Relaxed structures from a DFT study of these cases:
- RuO4 adsorbed on a full inhibitor layer of benzenethiol (bound by PhSH → C6H5* + S* + ½ H2; 1.9 per nm²) on bare Ru(0001)
- the reaction RuO4 → RuO3* + O* at a full inhibitor layer of benzenethiol (bound by PhSH → C6H5* + S* + ½ H2; 1.9 per nm²) on bare Ru(0001)
- RuO4 adsorbed on a full inhibitor layer of benzenethiol (bound by PhSH → C6H5* + S* + ½ H2; 1.9 per nm²), less one molecule per cell, on bare Ru(0001)
- the reaction RuO4 → RuO3* + O* at a full inhibitor layer of benzenethiol (bound by PhSH → C6H5* + S* + ½ H2; 1.9 per nm²), less one molecule per cell, on bare Ru(0001)

They can include metastable forms and reference structures, such as a clean host or a free molecule. Learned potentials proposed many of the starting structures, and made any amorphous part.

A slab (C18H15O4Ru101S3), relaxed in r2SCAN+rVV10 with the first 50 atoms held:
141
Lattice="13.485 0 0 -6.7425 11.6784 0 0 0 22.5" pbc="T T F"
Ru 0 1.557 6
Ru 2.697 1.557 6
Ru 5.394 1.557 6
Ru 8.091 1.557 6
Ru 10.788 1.557 6
Ru -1.349 3.893 6
Ru 1.348 3.893 6
Ru 4.045 3.893 6
Ru 6.742 3.893 6
Ru 9.439 3.893 6
Ru -2.697 6.229 6
Ru 0 6.229 6
Ru 2.697 6.229 6
Ru 5.394 6.229 6
Ru 8.091 6.229 6
Ru -4.046 8.564 6
Ru -1.349 8.564 6
Ru 1.348 8.564 6
Ru 4.045 8.564 6
Ru 6.742 8.564 6
Ru -5.394 10.9 6
Ru -2.697 10.9 6
Ru 0 10.9 6
Ru 2.697 10.9 6
Ru 5.394 10.9 6
Ru 1.348 0.779 8.126
Ru 4.045 0.779 8.126
Ru 6.742 0.779 8.126
Ru 9.439 0.779 8.126
Ru 12.136 0.779 8.126
Ru 0 3.114 8.126
Ru 2.697 3.114 8.126
Ru 5.394 3.114 8.126
Ru 8.091 3.114 8.126
Ru 10.788 3.114 8.126
Ru -1.349 5.45 8.126
Ru 1.348 5.45 8.126
Ru 4.045 5.45 8.126
Ru 6.742 5.45 8.126
Ru 9.439 5.45 8.126
Ru -2.697 7.786 8.126
Ru 0 7.786 8.126
Ru 2.697 7.786 8.126
Ru 5.394 7.786 8.126
Ru 8.091 7.786 8.126
Ru -4.046 10.121 8.126
Ru -1.349 10.121 8.126
Ru 1.348 10.121 8.126
Ru 4.045 10.121 8.126
Ru 6.742 10.121 8.126
Ru -0.014 1.571 10.235
Ru 2.694 1.557 10.223
Ru 5.395 1.567 10.239
Ru 8.088 1.556 10.238
Ru 10.79 1.554 10.22
Ru 6.736 3.899 10.24
Ru 9.428 3.887 10.222
Ru 8.076 6.23 10.23
Ru 1.365 8.549 10.246
Ru -4.034 8.56 10.229
Ru 4.038 8.556 10.24
Ru -0.008 10.9 10.226
Ru 2.707 10.897 10.242
Ru 5.4 10.903 10.247
Ru -1.349 3.909 10.258
Ru 1.358 3.89 10.254
Ru 4.047 3.888 10.262
Ru -2.705 6.228 10.257
Ru -0.01 6.217 10.255
Ru 2.698 6.235 10.252
Ru 5.375 6.223 10.267
Ru -1.342 8.565 10.263
Ru 6.752 8.57 10.257
Ru -5.385 10.896 10.252
Ru -2.704 10.891 10.254
Ru 6.752 0.748 12.321
Ru 1.269 0.798 12.324
Ru 4.063 0.783 12.323
Ru 9.445 0.8 12.313
Ru 12.114 0.785 12.304
Ru 0.001 3.147 12.28
Ru 2.689 3.077 12.335
Ru 5.421 3.12 12.337
Ru 8.085 3.123 12.323
Ru 10.776 3.113 12.291
Ru 9.429 5.445 12.311
Ru 1.322 5.478 12.297
Ru 6.751 5.468 12.321
Ru -2.718 7.825 12.337
Ru 0.038 7.757 12.304
Ru 5.428 7.793 12.3
Ru 8.089 7.825 12.275
Ru -1.32 10.111 12.322
Ru 4.042 10.114 12.327
Ru 6.747 10.122 12.28
Ru 1.352 10.15 12.279
Ru 3.989 5.426 12.383
Ru -1.386 5.45 12.354
Ru -4.068 10.145 12.371
Ru 2.697 7.798 12.497
O 1.467 6.856 13.897
S 10.789 1.614 14.047
C -3.162 6.111 14.01
C 3.987 8.523 13.999
C -4.149 11.404 14.015
S 6.777 3.94 14.055
S 0.069 10.849 14.059
O 3.644 5.401 14.349
C 1.327 0.344 14.39
C 3.787 0.455 14.43
C -3.491 7.454 14.413
H 8.947 7.797 14.381
C 1.272 1.766 14.484
C 2.481 2.554 14.502
H 5.2 6.746 14.505
C 5.151 7.829 14.524
C 3.724 1.864 14.586
C 3.713 9.799 14.613
H 2.708 10.202 14.596
H -1.944 4.429 14.693
C -2.03 5.51 14.658
H -6.263 11.419 14.7
H 0.347 2.244 14.805
H -2.096 11.597 14.808
H 2.416 3.535 14.946
H 4.589 2.401 14.955
C -2.587 8.218 15.183
C 6.046 8.467 15.393
H -2.849 9.242 15.43
Ru 2.36 6.158 15.454
C -1.217 6.273 15.512
C 4.616 10.375 15.521
C -1.436 7.631 15.701
H 6.886 7.892 15.771
C 5.805 9.748 15.868
H -0.415 5.772 16.038
H 4.338 11.307 15.998
O 1.454 4.864 16.118
H -0.756 8.216 16.308
O 2.959 7.371 16.47
H 6.477 10.204 16.584

A slab (C18H15O4Ru101S3), relaxed in r2SCAN+rVV10 with the first 50 atoms held:
141
Lattice="13.485 0 0 -6.7425 11.6784 0 0 0 22.5" pbc="T T F"
Ru 0 1.557 6
Ru 2.697 1.557 6
Ru 5.394 1.557 6
Ru 8.091 1.557 6
Ru 10.788 1.557 6
Ru -1.349 3.893 6
Ru 1.348 3.893 6
Ru 4.045 3.893 6
Ru 6.742 3.893 6
Ru 9.439 3.893 6
Ru -2.697 6.229 6
Ru 0 6.229 6
Ru 2.697 6.229 6
Ru 5.394 6.229 6
Ru 8.091 6.229 6
Ru -4.046 8.564 6
Ru -1.349 8.564 6
Ru 1.348 8.564 6
Ru 4.045 8.564 6
Ru 6.742 8.564 6
Ru -5.394 10.9 6
Ru -2.697 10.9 6
Ru 0 10.9 6
Ru 2.697 10.9 6
Ru 5.394 10.9 6
Ru 1.348 0.779 8.126
Ru 4.045 0.779 8.126
Ru 6.742 0.779 8.126
Ru 9.439 0.779 8.126
Ru 12.136 0.779 8.126
Ru 0 3.114 8.126
Ru 2.697 3.114 8.126
Ru 5.394 3.114 8.126
Ru 8.091 3.114 8.126
Ru 10.788 3.114 8.126
Ru -1.349 5.45 8.126
Ru 1.348 5.45 8.126
Ru 4.045 5.45 8.126
Ru 6.742 5.45 8.126
Ru 9.439 5.45 8.126
Ru -2.697 7.786 8.126
Ru 0 7.786 8.126
Ru 2.697 7.786 8.126
Ru 5.394 7.786 8.126
Ru 8.091 7.786 8.126
Ru -4.046 10.121 8.126
Ru -1.349 10.121 8.126
Ru 1.348 10.121 8.126
Ru 4.045 10.121 8.126
Ru 6.742 10.121 8.126
Ru 2.69 1.581 10.249
Ru 5.389 1.567 10.23
Ru 8.088 1.553 10.236
Ru 10.792 1.554 10.222
Ru 1.374 3.864 10.234
Ru 4.037 3.874 10.247
Ru 6.743 3.897 10.24
Ru 9.431 3.882 10.223
Ru -0.029 6.234 10.241
Ru 8.08 6.222 10.234
Ru 2.713 6.254 10.223
Ru 4.039 8.548 10.249
Ru -4.038 8.554 10.221
Ru 1.349 8.552 10.237
Ru -2.696 10.893 10.247
Ru -0.004 10.897 10.227
Ru 2.712 10.888 10.247
Ru 0.003 1.576 10.253
Ru -1.356 3.897 10.253
Ru -2.701 6.228 10.259
Ru 5.397 6.236 10.26
Ru -1.353 8.563 10.253
Ru 6.741 8.567 10.276
Ru -5.382 10.895 10.254
Ru 5.404 10.899 10.253
Ru 1.357 5.429 12.199
Ru 4.052 0.792 12.293
Ru 6.744 0.75 12.317
Ru 9.445 0.795 12.307
Ru 12.107 0.791 12.305
Ru 5.436 3.106 12.325
Ru 8.082 3.119 12.325
Ru 10.761 3.105 12.31
Ru 0.006 3.172 12.312
Ru 4.001 5.408 12.28
Ru 6.74 5.448 12.323
Ru 9.461 5.456 12.308
Ru 0.06 7.756 12.314
Ru 8.112 7.819 12.292
Ru -3.997 10.136 12.342
Ru -1.319 10.105 12.333
Ru 1.356 10.149 12.284
Ru 4.06 10.097 12.324
Ru 6.744 10.13 12.291
Ru 1.275 0.793 12.377
Ru -1.356 5.422 12.361
Ru -2.722 7.8 12.356
Ru 5.4 7.757 12.352
Ru 2.656 7.808 12.508
Ru 2.738 3.089 12.705
O 0.084 4.738 13.829
O 2.81 4.877 13.894
O 1.239 7.257 13.95
C 3.916 8.378 14.036
C -4.076 11.369 13.987
S 10.759 1.585 14.059
S 6.756 3.911 14.07
C -3.369 6.214 14.085
S 0.063 10.86 14.057
H 8.589 7.829 14.203
C 1.308 0.02 14.369
C 3.729 0.606 14.393
C -3.806 7.553 14.353
H 4.747 6.402 14.539
C 0.969 1.378 14.582
C 4.898 7.475 14.587
C 3.864 9.689 14.631
H 2.948 10.272 14.583
H -6.154 10.906 14.588
C 3.379 1.979 14.679
C 2.014 2.369 14.689
H 4.653 0.211 14.798
H -0.031 1.644 14.907
H -2.171 4.606 14.904
Ru 1.38 5.647 15.009
C -2.414 5.659 14.979
H 4.117 2.622 15.145
H 1.744 3.287 15.203
C -3.177 8.336 15.36
C 5.891 7.945 15.463
H -3.52 9.351 15.529
C 4.867 10.113 15.512
H 6.608 7.233 15.859
C 5.908 9.268 15.884
H 4.791 11.106 15.943
C -1.847 6.427 15.985
C -2.184 7.779 16.137
H 6.672 9.61 16.573
O 1.413 5.689 16.673
H -1.14 5.973 16.67
H -1.698 8.375 16.899

A slab (C18H15O4Ru101S3), relaxed in r2SCAN+rVV10 with the first 50 atoms held:
141
Lattice="13.485 0 0 -6.7425 11.6784 0 0 0 22.5" pbc="T T F"
Ru 0 1.557 6
Ru 2.697 1.557 6
Ru 5.394 1.557 6
Ru 8.091 1.557 6
Ru 10.788 1.557 6
Ru -1.349 3.893 6
Ru 1.348 3.893 6
Ru 4.045 3.893 6
Ru 6.742 3.893 6
Ru 9.439 3.893 6
Ru -2.697 6.229 6
Ru 0 6.229 6
Ru 2.697 6.229 6
Ru 5.394 6.229 6
Ru 8.091 6.229 6
Ru -4.046 8.564 6
Ru -1.349 8.564 6
Ru 1.348 8.564 6
Ru 4.045 8.564 6
Ru 6.742 8.564 6
Ru -5.394 10.9 6
Ru -2.697 10.9 6
Ru 0 10.9 6
Ru 2.697 10.9 6
Ru 5.394 10.9 6
Ru 1.348 0.779 8.126
Ru 4.045 0.779 8.126
Ru 6.742 0.779 8.126
Ru 9.439 0.779 8.126
Ru 12.136 0.779 8.126
Ru 0 3.114 8.126
Ru 2.697 3.114 8.126
Ru 5.394 3.114 8.126
Ru 8.091 3.114 8.126
Ru 10.788 3.114 8.126
Ru -1.349 5.45 8.126
Ru 1.348 5.45 8.126
Ru 4.045 5.45 8.126
Ru 6.742 5.45 8.126
Ru 9.439 5.45 8.126
Ru -2.697 7.786 8.126
Ru 0 7.786 8.126
Ru 2.697 7.786 8.126
Ru 5.394 7.786 8.126
Ru 8.091 7.786 8.126
Ru -4.046 10.121 8.126
Ru -1.349 10.121 8.126
Ru 1.348 10.121 8.126
Ru 4.045 10.121 8.126
Ru 6.742 10.121 8.126
Ru 10.793 1.55 10.211
Ru -0.007 1.559 10.238
Ru 8.095 1.551 10.231
Ru -1.343 3.907 10.242
Ru 1.352 3.879 10.221
Ru 4.04 3.882 10.246
Ru 6.735 3.883 10.247
Ru 9.435 3.898 10.223
Ru 8.093 6.223 10.231
Ru -4.037 8.566 10.249
Ru 1.337 8.562 10.221
Ru 4.064 8.559 10.238
Ru 6.746 8.56 10.24
Ru -0.009 10.901 10.236
Ru 2.707 10.894 10.236
Ru 5.405 10.903 10.236
Ru 2.702 1.558 10.27
Ru 5.393 1.573 10.274
Ru -2.71 6.229 10.258
Ru -0.002 6.226 10.26
Ru 2.697 6.223 10.259
Ru 5.387 6.206 10.266
Ru -1.357 8.571 10.252
Ru -5.394 10.877 10.258
Ru -2.703 10.884 10.268
Ru 1.324 0.771 12.289
Ru 4.048 0.762 12.336
Ru 6.762 0.785 12.319
Ru 9.467 0.79 12.317
Ru 12.127 0.82 12.302
Ru -0.022 3.109 12.3
Ru 8.117 3.107 12.3
Ru 10.795 3.104 12.272
Ru 6.808 5.434 12.315
Ru -1.368 5.47 12.332
Ru -2.679 7.822 12.331
Ru 0.056 7.759 12.327
Ru 2.688 7.792 12.292
Ru 8.091 7.787 12.282
Ru -1.311 10.123 12.333
Ru 6.704 10.075 12.331
Ru 1.362 10.158 12.283
Ru 2.685 3.071 12.376
Ru 5.44 3.087 12.45
Ru 1.32 5.473 12.379
Ru 4.01 5.474 12.421
Ru 9.464 5.466 12.364
Ru 5.43 7.691 12.364
Ru 4.039 10.104 12.367
Ru -4.078 10.186 12.391
O 1.237 3.86 13.586
O 4.024 3.855 13.596
O 1.37 7.902 13.903
C -2.968 6.094 14.041
S 10.786 1.633 14.054
S 6.94 3.907 14.076
S 0.116 10.924 14.05
C -4.16 11.477 14.086
C 3.993 7.811 14.326
H 0.427 0.159 14.433
C 6.445 8.177 14.401
Ru 2.514 6.418 14.499
C 5.329 7.3 14.486
H -4.028 7.963 14.53
C 3.814 9.264 14.461
C 6.295 9.611 14.469
C 3.819 0.272 14.642
C 1.434 0.534 14.565
H -1.924 4.245 14.581
C -1.873 5.328 14.593
C -3.078 7.438 14.557
H 7.42 7.747 14.646
C 4.941 10.11 14.569
H -2.062 11.301 14.611
H 5.487 6.272 14.786
H 2.855 9.625 14.815
H 7.075 10.132 15.012
H 4.798 11.104 14.972
C 1.551 1.665 15.389
C -0.896 5.925 15.411
C -2.071 8.005 15.361
C 3.911 1.41 15.456
H 0.641 2.171 15.694
C -0.96 7.27 15.748
H -2.204 9.023 15.713
H 4.891 1.701 15.822
C 2.784 2.139 15.805
H -0.097 5.305 15.805
O 2.558 5.557 15.96
H -0.182 7.723 16.349
H 2.86 3.047 16.388

A slab (C12H10O4Ru101S2), relaxed in r2SCAN+rVV10 with the first 50 atoms held:
129
Lattice="13.485 0 0 -6.7425 11.6784 0 0 0 22.5" pbc="T T F"
Ru 0 1.557 6
Ru 2.697 1.557 6
Ru 5.394 1.557 6
Ru 8.091 1.557 6
Ru 10.788 1.557 6
Ru -1.349 3.893 6
Ru 1.348 3.893 6
Ru 4.045 3.893 6
Ru 6.742 3.893 6
Ru 9.439 3.893 6
Ru -2.697 6.229 6
Ru 0 6.229 6
Ru 2.697 6.229 6
Ru 5.394 6.229 6
Ru 8.091 6.229 6
Ru -4.046 8.564 6
Ru -1.349 8.564 6
Ru 1.348 8.564 6
Ru 4.045 8.564 6
Ru 6.742 8.564 6
Ru -5.394 10.9 6
Ru -2.697 10.9 6
Ru 0 10.9 6
Ru 2.697 10.9 6
Ru 5.394 10.9 6
Ru 1.348 0.779 8.126
Ru 4.045 0.779 8.126
Ru 6.742 0.779 8.126
Ru 9.439 0.779 8.126
Ru 12.136 0.779 8.126
Ru 0 3.114 8.126
Ru 2.697 3.114 8.126
Ru 5.394 3.114 8.126
Ru 8.091 3.114 8.126
Ru 10.788 3.114 8.126
Ru -1.349 5.45 8.126
Ru 1.348 5.45 8.126
Ru 4.045 5.45 8.126
Ru 6.742 5.45 8.126
Ru 9.439 5.45 8.126
Ru -2.697 7.786 8.126
Ru 0 7.786 8.126
Ru 2.697 7.786 8.126
Ru 5.394 7.786 8.126
Ru 8.091 7.786 8.126
Ru -4.046 10.121 8.126
Ru -1.349 10.121 8.126
Ru 1.348 10.121 8.126
Ru 4.045 10.121 8.126
Ru 6.742 10.121 8.126
Ru 10.785 1.54 10.231
Ru -0.004 1.565 10.237
Ru 2.697 1.562 10.221
Ru 5.397 1.575 10.245
Ru 8.098 1.558 10.249
Ru 6.744 3.898 10.242
Ru 9.43 3.896 10.241
Ru -2.707 6.222 10.242
Ru 0.013 6.223 10.228
Ru 5.39 6.217 10.24
Ru 8.081 6.222 10.249
Ru -4.046 8.56 10.228
Ru -1.338 8.574 10.225
Ru -5.377 10.896 10.241
Ru -0.001 10.898 10.236
Ru 2.702 10.896 10.247
Ru 5.406 10.9 10.232
Ru -1.348 3.903 10.252
Ru 1.356 3.886 10.254
Ru 4.045 3.883 10.264
Ru 2.693 6.235 10.26
Ru 1.361 8.57 10.271
Ru 4.036 8.553 10.273
Ru 6.739 8.563 10.259
Ru -2.705 10.893 10.257
Ru 1.281 0.767 12.327
Ru 4.085 0.785 12.315
Ru 6.754 0.761 12.275
Ru 9.431 0.788 12.341
Ru 12.117 0.799 12.309
Ru 0.002 3.107 12.276
Ru 5.407 3.133 12.335
Ru 8.096 3.133 12.333
Ru 10.777 3.087 12.294
Ru -1.322 5.404 12.343
Ru 1.372 5.426 12.286
Ru 4.025 5.472 12.286
Ru -0.027 7.741 12.31
Ru -2.72 7.85 12.325
Ru 8.103 7.801 12.282
Ru -1.341 10.14 12.276
Ru 6.684 10.082 12.315
Ru 2.693 3.1 12.363
Ru 9.442 5.446 12.374
Ru 6.752 5.529 12.35
Ru 2.681 7.73 12.396
Ru 5.435 7.788 12.356
Ru -4.078 10.137 12.369
Ru 4.106 10.089 12.421
Ru 1.305 10.172 12.358
O 5.478 9.282 13.715
S 6.763 3.955 14.041
C -2.93 6.059 13.992
C -4.102 11.399 14.013
S 10.805 1.594 14.059
O 0.965 10.118 14.307
C 1.394 0.375 14.412
C 3.865 0.413 14.418
C -1.746 5.327 14.434
C -2.985 7.461 14.4
O 2.832 7.873 14.362
C 1.379 1.798 14.515
C 2.605 2.56 14.539
C -0.523 6.045 14.533
C -0.487 7.484 14.477
C -1.755 8.174 14.5
C 3.833 1.823 14.597
Ru 2.73 9.681 14.583
H 0.459 2.285 14.836
H -1.826 4.306 14.786
H -3.906 7.898 14.774
H -1.765 9.205 14.846
H -6.199 11.472 14.755
H -2.018 11.535 14.78
H 0.375 5.53 14.871
H 0.371 7.987 14.906
H 4.717 2.328 14.967
H 2.588 3.547 14.991
O 3.635 10.574 15.679

A slab (C12H10O4Ru101S2), relaxed in r2SCAN+rVV10 with the first 50 atoms held:
129
Lattice="13.485 0 0 -6.7425 11.6784 0 0 0 22.5" pbc="T T F"
Ru 0 1.557 6
Ru 2.697 1.557 6
Ru 5.394 1.557 6
Ru 8.091 1.557 6
Ru 10.788 1.557 6
Ru -1.349 3.893 6
Ru 1.348 3.893 6
Ru 4.045 3.893 6
Ru 6.742 3.893 6
Ru 9.439 3.893 6
Ru -2.697 6.229 6
Ru 0 6.229 6
Ru 2.697 6.229 6
Ru 5.394 6.229 6
Ru 8.091 6.229 6
Ru -4.046 8.564 6
Ru -1.349 8.564 6
Ru 1.348 8.564 6
Ru 4.045 8.564 6
Ru 6.742 8.564 6
Ru -5.394 10.9 6
Ru -2.697 10.9 6
Ru 0 10.9 6
Ru 2.697 10.9 6
Ru 5.394 10.9 6
Ru 1.348 0.779 8.126
Ru 4.045 0.779 8.126
Ru 6.742 0.779 8.126
Ru 9.439 0.779 8.126
Ru 12.136 0.779 8.126
Ru 0 3.114 8.126
Ru 2.697 3.114 8.126
Ru 5.394 3.114 8.126
Ru 8.091 3.114 8.126
Ru 10.788 3.114 8.126
Ru -1.349 5.45 8.126
Ru 1.348 5.45 8.126
Ru 4.045 5.45 8.126
Ru 6.742 5.45 8.126
Ru 9.439 5.45 8.126
Ru -2.697 7.786 8.126
Ru 0 7.786 8.126
Ru 2.697 7.786 8.126
Ru 5.394 7.786 8.126
Ru 8.091 7.786 8.126
Ru -4.046 10.121 8.126
Ru -1.349 10.121 8.126
Ru 1.348 10.121 8.126
Ru 4.045 10.121 8.126
Ru 6.742 10.121 8.126
Ru 10.783 1.539 10.225
Ru -0.007 1.557 10.239
Ru 2.694 1.558 10.22
Ru 5.402 1.572 10.241
Ru 8.094 1.556 10.247
Ru 6.741 3.892 10.247
Ru 9.432 3.897 10.245
Ru -2.706 6.224 10.247
Ru 0.02 6.234 10.236
Ru 2.708 6.224 10.232
Ru 5.391 6.19 10.245
Ru 8.087 6.226 10.244
Ru -4.043 8.56 10.235
Ru -1.346 8.578 10.23
Ru 4.024 8.573 10.24
Ru 6.766 8.586 10.241
Ru 5.405 10.886 10.24
Ru -1.35 3.902 10.251
Ru 1.358 3.889 10.256
Ru 4.051 3.874 10.255
Ru 1.347 8.566 10.252
Ru -5.381 10.894 10.258
Ru -2.709 10.89 10.263
Ru 0.002 10.894 10.255
Ru 2.692 10.895 10.253
Ru 6.774 0.727 12.283
Ru 1.278 0.79 12.339
Ru 4.086 0.783 12.312
Ru 9.404 0.795 12.347
Ru 12.101 0.781 12.295
Ru -0.002 3.111 12.275
Ru 2.686 3.084 12.348
Ru 5.41 3.13 12.343
Ru 8.103 3.115 12.33
Ru 10.781 3.094 12.298
Ru -1.321 5.414 12.326
Ru 1.374 5.455 12.283
Ru 4.004 5.499 12.339
Ru 5.492 7.707 12.252
Ru -0.041 7.775 12.322
Ru 8.07 7.816 12.283
Ru -2.72 7.858 12.341
Ru -1.309 10.134 12.29
Ru 1.353 10.14 12.324
Ru 6.77 5.494 12.352
Ru 9.449 5.45 12.382
Ru 2.667 7.742 12.425
Ru -4.086 10.141 12.388
Ru 4.055 10.135 12.443
Ru 6.661 10.069 12.37
O 2.75 9.267 13.837
O 3.248 6.511 13.943
S 6.789 3.929 14.047
C -2.912 6.084 13.995
O 5.406 9.996 13.994
C -4.126 11.432 14.02
S 10.788 1.574 14.059
C 1.367 0.398 14.423
C 3.834 0.467 14.415
C -1.694 5.395 14.423
C -3.012 7.479 14.416
Ru 4.439 8.239 14.364
C 1.338 1.823 14.509
C 2.556 2.603 14.531
C -0.497 6.16 14.532
C -0.512 7.599 14.49
C -1.812 8.239 14.514
C 3.79 1.88 14.588
H 0.411 2.302 14.828
H -1.737 4.377 14.792
H -3.951 7.885 14.779
H -6.228 11.491 14.754
H -2.05 11.602 14.795
H 0.418 5.673 14.864
H 0.33 8.129 14.926
H -1.873 9.266 14.866
H 4.669 2.395 14.954
H 2.531 3.597 14.966
O 5.277 7.622 15.681

A slab (C12H10O4Ru101S2), relaxed in r2SCAN+rVV10 with the first 50 atoms held:
129
Lattice="13.485 0 0 -6.7425 11.6784 0 0 0 22.5" pbc="T T F"
Ru 0 1.557 6
Ru 2.697 1.557 6
Ru 5.394 1.557 6
Ru 8.091 1.557 6
Ru 10.788 1.557 6
Ru -1.349 3.893 6
Ru 1.348 3.893 6
Ru 4.045 3.893 6
Ru 6.742 3.893 6
Ru 9.439 3.893 6
Ru -2.697 6.229 6
Ru 0 6.229 6
Ru 2.697 6.229 6
Ru 5.394 6.229 6
Ru 8.091 6.229 6
Ru -4.046 8.564 6
Ru -1.349 8.564 6
Ru 1.348 8.564 6
Ru 4.045 8.564 6
Ru 6.742 8.564 6
Ru -5.394 10.9 6
Ru -2.697 10.9 6
Ru 0 10.9 6
Ru 2.697 10.9 6
Ru 5.394 10.9 6
Ru 1.348 0.779 8.126
Ru 4.045 0.779 8.126
Ru 6.742 0.779 8.126
Ru 9.439 0.779 8.126
Ru 12.136 0.779 8.126
Ru 0 3.114 8.126
Ru 2.697 3.114 8.126
Ru 5.394 3.114 8.126
Ru 8.091 3.114 8.126
Ru 10.788 3.114 8.126
Ru -1.349 5.45 8.126
Ru 1.348 5.45 8.126
Ru 4.045 5.45 8.126
Ru 6.742 5.45 8.126
Ru 9.439 5.45 8.126
Ru -2.697 7.786 8.126
Ru 0 7.786 8.126
Ru 2.697 7.786 8.126
Ru 5.394 7.786 8.126
Ru 8.091 7.786 8.126
Ru -4.046 10.121 8.126
Ru -1.349 10.121 8.126
Ru 1.348 10.121 8.126
Ru 4.045 10.121 8.126
Ru 6.742 10.121 8.126
Ru 10.787 1.549 10.227
Ru -0.009 1.565 10.237
Ru 2.694 1.557 10.226
Ru 5.401 1.572 10.237
Ru 1.359 3.888 10.249
Ru 6.74 3.9 10.244
Ru 9.439 3.89 10.244
Ru -2.707 6.225 10.245
Ru 0.014 6.226 10.235
Ru 2.701 6.235 10.242
Ru 5.388 6.23 10.249
Ru 8.089 6.23 10.245
Ru -4.047 8.56 10.237
Ru -1.345 8.574 10.233
Ru 4.046 8.552 10.243
Ru 5.398 10.899 10.245
Ru 8.097 1.555 10.253
Ru -1.355 3.898 10.254
Ru 4.049 3.89 10.268
Ru 1.348 8.563 10.258
Ru 6.739 8.563 10.266
Ru -5.386 10.896 10.256
Ru -2.704 10.895 10.252
Ru 0.001 10.896 10.252
Ru 2.696 10.901 10.258
Ru 6.767 0.736 12.287
Ru 1.272 0.791 12.343
Ru 4.088 0.78 12.308
Ru 12.126 0.757 12.31
Ru 0.002 3.116 12.273
Ru 2.687 3.082 12.341
Ru 5.424 3.116 12.334
Ru 8.104 3.127 12.325
Ru 10.782 3.09 12.32
Ru -1.326 5.413 12.316
Ru 1.358 5.43 12.279
Ru 6.773 5.475 12.324
Ru -0.03 7.779 12.324
Ru 2.67 7.812 12.34
Ru 8.078 7.823 12.287
Ru -2.73 7.859 12.346
Ru -1.317 10.133 12.284
Ru 4.047 10.106 12.279
Ru 6.728 10.122 12.285
Ru 1.334 10.161 12.292
Ru 9.385 0.752 12.36
Ru 4.013 5.447 12.369
Ru 9.453 5.442 12.381
Ru 5.417 7.801 12.356
Ru -4.069 10.148 12.375
S 10.787 1.515 14.045
S 6.796 3.925 14.047
C -2.913 6.084 13.995
C -4.084 11.413 14.018
O 3.854 5.432 14.315
O 2.62 7.936 14.294
O 5.438 7.976 14.296
C 1.388 0.34 14.412
C 3.853 0.483 14.414
C -1.673 5.43 14.417
C -3.052 7.476 14.413
C 1.309 1.764 14.501
C 2.507 2.577 14.523
C -0.499 6.232 14.534
C -0.556 7.664 14.493
C -1.873 8.271 14.507
C 3.761 1.896 14.586
H 0.373 2.213 14.831
H -1.686 4.413 14.793
H -4.004 7.858 14.769
H -6.179 11.401 14.76
H -2.009 11.645 14.784
H 4.621 2.446 14.948
H 2.458 3.575 14.945
H 0.431 5.771 14.864
H 0.28 8.215 14.912
H -1.964 9.297 14.855
Ru 4.038 7.086 15.108
O 4.09 7.055 16.787
